Relaxed crystal structures

Bi2HfO4S (P4/mmm), relaxed in r2SCAN+rVV10:
{"group": "P4/mmm", "cell": {"a": 3.7, "c": 8.593}, "sites": [["Hf", "1a", 0, 0, 0], ["Bi", "2h", 0.5, 0.5, 0.2981], ["O", "4i", 0, 0.5, 0.1437], ["S", "1b", 0, 0, 0.5]]}

Pb3Hf2O9F2 (C2/c), relaxed in r2SCAN+rVV10:
{"group": "C2/c", "cell": {"a": 30.394, "b": 5.019, "c": 5.859, "beta": 104.65}, "sites": [["Pb", "4c", 0.25, 0.25, 0], ["Pb", "8f", 0.3454, 0.2584, 0.7975], ["Hf", "8f", 0.4397, 0.2216, 0.5945], ["O", "8f", 0.2777, 0.5711, 0.2311], ["O", "8f", 0.318, 0.0721, 0.0665], ["O", "8f", 0.3751, 0.5755, 0.032], ["O", "8f", 0.4128, 0.0607, 0.8558], ["F", "8f", 0.4567, 0.5527, 0.8363], ["O", "4e", 0, 0.4116, 0.25]]}

Bi2HfO4S (P21/c), relaxed in r2SCAN+rVV10:
{"group": "P2_1/c", "cell": {"a": 17.113, "b": 5.296, "c": 5.36, "beta": 91.68}, "sites": [["Hf", "4e", 0.0804, 0.0366, 0.1727], ["Bi", "4e", 0.2223, 0.9804, 0.6858], ["Bi", "4e", 0.4242, -0.0004, 0.745], ["S", "4e", 0.3241, 0.0027, 0.2254], ["O", "4e", 0.0173, 0.3214, 0.3444], ["O", "4e", 0.137, 0.7528, 0.4249], ["O", "4e", 0.1558, 0.2437, 0.445], ["O", "4e", 0.4999, 0.2503, 0.4999]]}

PbBiHfO4Cl (P21/c), relaxed in r2SCAN+rVV10:
{"group": "P2_1/c", "cell": {"a": 18.062, "b": 5.345, "c": 5.409, "beta": 92.54}, "sites": [["Hf", "4e", 0.0758, 0.0367, 0.1771], ["Bi", "4e", 0.2093, 0.9824, 0.7037], ["Pb", "4e", 0.4307, -0.0005, 0.7398], ["Cl", "4e", 0.2876, 0.0047, 0.2184], ["O", "4e", 0.0158, 0.3203, 0.3468], ["O", "4e", 0.1297, 0.7497, 0.4302], ["O", "4e", 0.1463, 0.2415, 0.4539], ["O", "4e", 0.4998, 0.25, 0.5]]}

Bi2HfO4Se (P21/c), relaxed in r2SCAN+rVV10:
{"group": "P2_1/c", "cell": {"a": 17.423, "b": 5.335, "c": 5.399, "beta": 92.45}, "sites": [["Hf", "4e", 0.0787, 0.0373, 0.1768], ["Bi", "4e", 0.2174, 0.9801, 0.7007], ["Bi", "4e", 0.4259, -0.0013, 0.7395], ["Se", "4e", 0.3221, 0.0041, 0.225], ["O", "4e", 0.0168, 0.3211, 0.3462], ["O", "4e", 0.1338, 0.7519, 0.4297], ["O", "4e", 0.1525, 0.2432, 0.4529], ["O", "4e", 0.4999, 0.25, 0.4998]]}

BiHfSbO4S (P21/c), relaxed in r2SCAN+rVV10:
{"group": "P2_1/c", "cell": {"a": 16.761, "b": 5.329, "c": 5.392, "beta": 89.72}, "sites": [["Hf", "4e", 0.0818, 0.0398, 0.1627], ["Sb", "4e", 0.2228, 0.9755, 0.6073], ["Bi", "4e", 0.423, -0.0014, 0.751], ["S", "4e", 0.3256, 0.0004, 0.2404], ["O", "4e", 0.0194, 0.3331, 0.3338], ["O", "4e", 0.1382, 0.7631, 0.4225], ["O", "4e", 0.1577, 0.2377, 0.4336], ["O", "4e", 0.4999, 0.2507, 0.5]]}

HfSb2O4S (P4/mmm), relaxed in r2SCAN+rVV10:
{"group": "P4/mmm", "cell": {"a": 3.645, "c": 8.309}, "sites": [["Hf", "1a", 0, 0, 0], ["Sb", "2h", 0.5, 0.5, 0.301], ["O", "4i", 0, 0.5, 0.1501], ["S", "1b", 0, 0, 0.5]]}

Bi2HfO4S (P21/c), relaxed in r2SCAN+rVV10:
{"group": "P2_1/c", "cell": {"a": 34.135, "b": 5.305, "c": 5.356, "beta": 92.09}, "sites": [["Hf", "4e", 0.0324, 0.9579, 0.2632], ["Hf", "4e", 0.113, 0.0389, 0.615], ["Bi", "4e", 0.184, 0.9791, 0.1311], ["Bi", "4e", 0.2852, -0.0004, 0.2033], ["Bi", "4e", 0.3612, 0.0001, 0.7187], ["Bi", "4e", 0.462, 0, 0.7411], ["S", "4e", 0.2351, 0.0026, 0.6795], ["S", "4e", 0.4116, 0, 0.2296], ["O", "4e", 0.0076, 0.2411, 0.0174], ["O", "4e", 0.0629, 0.6699, 0.1027], ["O", "4e", 0.0824, 0.3328, 0.7784], ["O", "4e", 0.141, 0.7542, 0.8712], ["O", "4e", 0.1509, 0.2432, 0.89], ["O", "4e", 0.3232, 0.2502, 0.9594], ["O", "4e", 0.3233, 0.7499, 0.9595], ["O", "4e", 0.5, 0.25, 0]]}

Bi2HfO4S (Pc), relaxed in r2SCAN+rVV10:
{"group": "Pc", "cell": {"a": 25.778, "b": 5.286, "c": 5.377, "beta": 91.82}, "sites": [["Hf", "2a", 0.0427, 0.2081, 0.267], ["Hf", "2a", 0.1493, 0.288, 0.6179], ["Hf", "2a", 0.955, 0.2898, 0.7513], ["Bi", "2a", 0.2434, 0.2295, 0.1291], ["Bi", "2a", 0.3776, 0.2496, 0.2027], ["Bi", "2a", 0.4782, 0.2502, 0.7162], ["Bi", "2a", 0.6117, 0.2506, 0.7322], ["Bi", "2a", 0.7123, 0.2493, 0.2451], ["Bi", "2a", 0.848, 0.2302, 0.3608], ["S", "2a", 0.3093, 0.2532, 0.6783], ["S", "2a", 0.543, 0.2504, 0.2235], ["S", "2a", 0.776, 0.2448, 0.7705], ["O", "2a", 0.0072, 0.4976, 0.0309], ["O", "2a", 0.0833, 0.9276, 0.0982], ["O", "2a", 0.1071, 0.5725, 0.79], ["O", "2a", 0.1857, 0.0039, 0.8713], ["O", "2a", 0.1987, 0.4941, 0.8914], ["O", "2a", 0.4271, 0.5002, 0.9574], ["O", "2a", 0.4271, -0.0001, 0.9575], ["O", "2a", 0.6611, 0.4998, -0.0095], ["O", "2a", 0.6614, 0.0003, -0.0096], ["O", "2a", 0.8925, 0.9459, 0.1614], ["O", "2a", 0.9096, 0.5013, 0.9792], ["O", "2a", 0.9894, 0.0052, 0.9816]]}
